Relaxed structures from a DFT study of atomic F adsorbed on Ru(0001) precovered with 15.7 Si per nm²

They can include metastable forms and reference structures, such as a clean host or a free molecule. Learned potentials proposed many of the starting structures, and made any amorphous part.

A slab (FRu64Si16), relaxed in rev-vdW-DF2 with the first 32 atoms held:
81
Lattice="10.8425 0 0 -5.4212 9.3898 0 0 0 22.5" pbc="T T F"
Ru 0 1.565 6
Ru 2.711 1.565 6
Ru 5.421 1.565 6
Ru 8.132 1.565 6
Ru -1.355 3.912 6
Ru 1.355 3.912 6
Ru 4.066 3.912 6
Ru 6.777 3.912 6
Ru -2.711 6.26 6
Ru 0 6.26 6
Ru 2.711 6.26 6
Ru 5.421 6.26 6
Ru -4.066 8.607 6
Ru -1.355 8.607 6
Ru 1.355 8.607 6
Ru 4.066 8.607 6
Ru 1.355 0.783 8.138
Ru 4.066 0.783 8.138
Ru 6.777 0.783 8.138
Ru 9.487 0.783 8.138
Ru 0 3.13 8.138
Ru 2.711 3.13 8.138
Ru 5.421 3.13 8.138
Ru 8.132 3.13 8.138
Ru -1.355 5.477 8.138
Ru 1.355 5.477 8.138
Ru 4.066 5.477 8.138
Ru 6.777 5.477 8.138
Ru -2.711 7.825 8.138
Ru 0 7.825 8.138
Ru 2.711 7.825 8.138
Ru 5.421 7.825 8.138
Ru -0.007 1.557 10.249
Ru 2.72 1.562 10.231
Ru 5.423 1.564 10.232
Ru -1.351 3.907 10.237
Ru 1.358 3.911 10.232
Ru 4.074 3.905 10.231
Ru 6.785 3.911 10.238
Ru -2.707 6.258 10.239
Ru 0.006 6.258 10.237
Ru 2.714 6.269 10.249
Ru -1.349 8.601 10.238
Ru 8.15 1.558 10.254
Ru 5.429 6.271 10.253
Ru -4.071 8.595 10.253
Ru 1.37 8.595 10.254
Ru 4.072 8.604 10.272
Ru 1.374 0.799 12.353
Ru 4.065 0.786 12.385
Ru 6.757 0.793 12.355
Ru 0.009 3.139 12.388
Ru 2.712 3.129 12.37
Ru 5.418 3.129 12.385
Ru 8.126 3.135 12.397
Ru -1.353 5.476 12.391
Ru 1.353 5.466 12.389
Ru 4.061 5.452 12.352
Ru 6.775 5.466 12.401
Ru -2.701 7.832 12.399
Ru -0.007 7.827 12.396
Ru 9.488 0.814 12.495
Ru 2.685 7.809 12.494
Ru 5.443 7.813 12.5
Si 4.062 8.611 14.265
Si 0.099 1.639 14.404
Si 2.74 1.579 14.402
Si 5.404 1.575 14.397
Si 8.049 1.614 14.406
Si -1.335 3.923 14.414
Si 1.384 3.9 14.425
Si 4.068 3.874 14.402
Si 6.778 3.904 14.427
Si 2.7 6.14 14.403
Si 5.414 6.137 14.398
Si -2.682 6.245 14.407
Si -0.002 6.234 14.415
Si -1.344 8.616 14.425
Si 1.273 8.649 14.406
Si -3.961 8.667 14.398
F 4.078 8.601 15.884
